Relaxed structures: Fm-3m SrS(100) on Fd-3m Ge(100)

4 cells of SrS(100) on 5 of Ge(100), with [01-1] along [01-3]; the film is strained by +5.0% and +5.0% in the plane and −1.7% along its normal. The learned potential PET-MAD placed the film on the substrate, for up to three pairs of terminations. DFT then relaxed up to 6 Å on each side of the interface, with the rest of the substrate held and the rest of the film rigid, and the same atoms of each slab alone.

The interface (80 Ge, 10 H, 24 S and 24 Sr atoms), relaxed in r2SCAN+rVV10:
138
Lattice="4.0008 8.0016 0 -8.0016 4.0008 0 0 0 53.76" pbc="T T F"
H -2.807 2.016 7.103
H -1.188 2.007 7.108
H -6.807 6.016 7.103
H -5.189 6.008 7.108
H -2.807 6.016 7.103
H -1.188 6.008 7.108
H 1.194 6.016 7.103
H 2.812 6.008 7.108
H -2.807 10.017 7.103
H -1.188 10.009 7.108
Ge -3.996 2.009 8.048
Ge 0.005 2.009 8.048
Ge -3.996 6.01 8.048
Ge 0.005 6.01 8.048
Ge -3.996 10.011 8.048
Ge 0.003 0.008 9.425
Ge -3.997 4.009 9.425
Ge 0.003 4.009 9.425
Ge -3.997 8.01 9.425
Ge 0.003 8.01 9.425
Ge -5.998 4.005 10.834
Ge -1.997 4.005 10.834
Ge 2.004 4.005 10.834
Ge -1.997 8.006 10.834
Ge 2.004 8.006 10.834
Ge -1.999 2.005 12.255
Ge -6 6.005 12.255
Ge -1.999 6.005 12.255
Ge 2.001 6.005 12.255
Ge -2 10.006 12.255
Ge -4.001 2 13.672
Ge 0 2 13.672
Ge -4.001 6.001 13.672
Ge 0 6.001 13.672
Ge -4.001 10.002 13.672
Ge 0 0 15.086
Ge -4.001 4.001 15.086
Ge 0 4.001 15.086
Ge -4.001 8.002 15.086
Ge 0 8.002 15.086
Ge -6.001 4.001 16.501
Ge -2 4.001 16.501
Ge 2 4.001 16.501
Ge -2 8.002 16.501
Ge 2 8.002 16.501
Ge -2 2 17.915
Ge -6.001 6.001 17.915
Ge -2 6.001 17.915
Ge 2 6.001 17.915
Ge -2 10.002 17.915
Ge -4.001 2 19.33
Ge 0 2 19.33
Ge -4.001 6.001 19.33
Ge 0 6.001 19.33
Ge -4.001 10.002 19.33
Ge 0 0 20.744
Ge -4.001 4.001 20.744
Ge 0 4.001 20.744
Ge -4.001 8.002 20.744
Ge 0 8.002 20.744
Ge -6.001 4.001 22.159
Ge -2 4.001 22.159
Ge 2 4.001 22.159
Ge -2 8.002 22.159
Ge 2 8.002 22.159
Ge -2 2 23.573
Ge -6.001 6.001 23.573
Ge -2 6.001 23.573
Ge 2 6.001 23.573
Ge -2 10.002 23.573
Ge 0.001 9.908 24.938
Ge 0.001 1.988 25.039
Ge 0.009 5.931 24.996
Ge -3.994 6.048 24.99
Ge -4.021 10.081 24.975
Ge -3.962 3.939 26.239
Ge 0.004 7.922 26.379
Ge -3.998 8.116 26.392
Ge 0.012 3.963 26.503
Ge 3.966 8.015 26.519
Ge -5.892 3.884 27.765
Ge -2.08 4.043 27.797
Ge -1.974 8.138 27.777
Ge 1.901 7.959 27.942
Ge 2.013 4.114 27.954
Ge -4.953 5.963 28.6
Ge -2.564 6.115 29.026
Ge -2.672 2.048 29.169
Ge -1.476 10.038 29.308
Ge 2.439 6.054 29.466
S -1.471 2.005 31.314
S 0.919 5.967 31.546
Sr -5.879 7.125 31.711
Sr -2.249 4.992 31.832
Sr -0.245 8.832 31.836
Sr -3.739 10.948 31.764
S -5.119 4.26 31.947
S -3.107 8.017 32.025
Sr -1.14 2.008 34.727
Sr 0.93 6.001 34.706
S -6.191 7.053 34.718
S -4.13 11.068 34.738
Sr -5.119 4.05 34.78
S -2.055 4.983 34.774
Sr -3.117 8.005 34.822
S -0.079 8.998 34.762
S -1.118 2.017 37.721
S -5.119 4.018 37.721
Sr -2.118 5.018 37.721
S 0.882 6.018 37.721
Sr -6.119 7.018 37.721
S -3.119 8.019 37.721
Sr -0.118 9.019 37.721
Sr -4.119 11.019 37.721
Sr -1.118 2.017 40.683
Sr -5.119 4.018 40.683
S -2.118 5.018 40.683
Sr 0.882 6.018 40.683
S -6.119 7.018 40.683
Sr -3.119 8.019 40.683
S -0.118 9.019 40.683
S -4.119 11.019 40.683
S -1.121 2.018 43.648
S -5.122 4.018 43.648
S 0.879 6.018 43.648
S -3.122 8.019 43.648
Sr -2.115 5.021 43.664
Sr -6.116 7.021 43.664
Sr -0.115 9.022 43.664
Sr -4.115 11.022 43.664
Sr -1.12 2.017 46.55
Sr -5.121 4.017 46.55
S -2.119 5.017 46.61
Sr 0.881 6.017 46.55
S -6.12 7.017 46.61
Sr -3.12 8.018 46.55
S -0.119 9.018 46.61
S -4.12 11.018 46.61

The strained slab of Fm-3m SrS(100) alone (24 S and 24 Sr atoms), relaxed in r2SCAN+rVV10:
48
Lattice="4.0008 8.0016 0 -8.0016 4.0008 0 0 0 28" pbc="T T F"
S -1.157 1.943 6.595
S -5.159 3.946 6.592
S 0.841 5.949 6.592
S -3.16 7.95 6.594
Sr -2.16 4.945 6.652
Sr -6.162 6.946 6.653
Sr -0.155 8.944 6.652
Sr -4.155 10.944 6.652
Sr -1.156 1.945 9.54
Sr -5.155 3.95 9.54
Sr 0.844 5.949 9.538
Sr -3.156 7.95 9.539
S -2.161 4.947 9.553
S -6.161 6.948 9.553
S -0.158 8.948 9.552
S -4.159 10.949 9.552
S -1.157 1.947 12.52
S -5.158 3.947 12.52
Sr -2.157 4.947 12.52
S 0.844 5.947 12.52
Sr -6.158 6.948 12.52
S -3.157 7.948 12.52
Sr -0.157 8.948 12.52
Sr -4.157 10.948 12.52
Sr -1.157 1.947 15.482
Sr -5.158 3.947 15.482
S -2.157 4.947 15.482
Sr 0.844 5.947 15.482
S -6.158 6.948 15.482
Sr -3.157 7.948 15.482
S -0.157 8.948 15.482
S -4.157 10.948 15.482
S -1.16 1.947 18.447
S -5.16 3.947 18.447
S 0.841 5.947 18.447
S -3.16 7.948 18.447
Sr -2.154 4.95 18.462
Sr -6.154 6.95 18.462
Sr -0.153 8.951 18.462
Sr -4.154 10.951 18.462
Sr -1.158 1.946 21.348
Sr -5.159 3.946 21.348
Sr 0.842 5.947 21.348
Sr -3.159 7.947 21.348
S -2.158 4.946 21.408
S -6.159 6.946 21.408
S -0.158 8.947 21.408
S -4.158 10.947 21.408
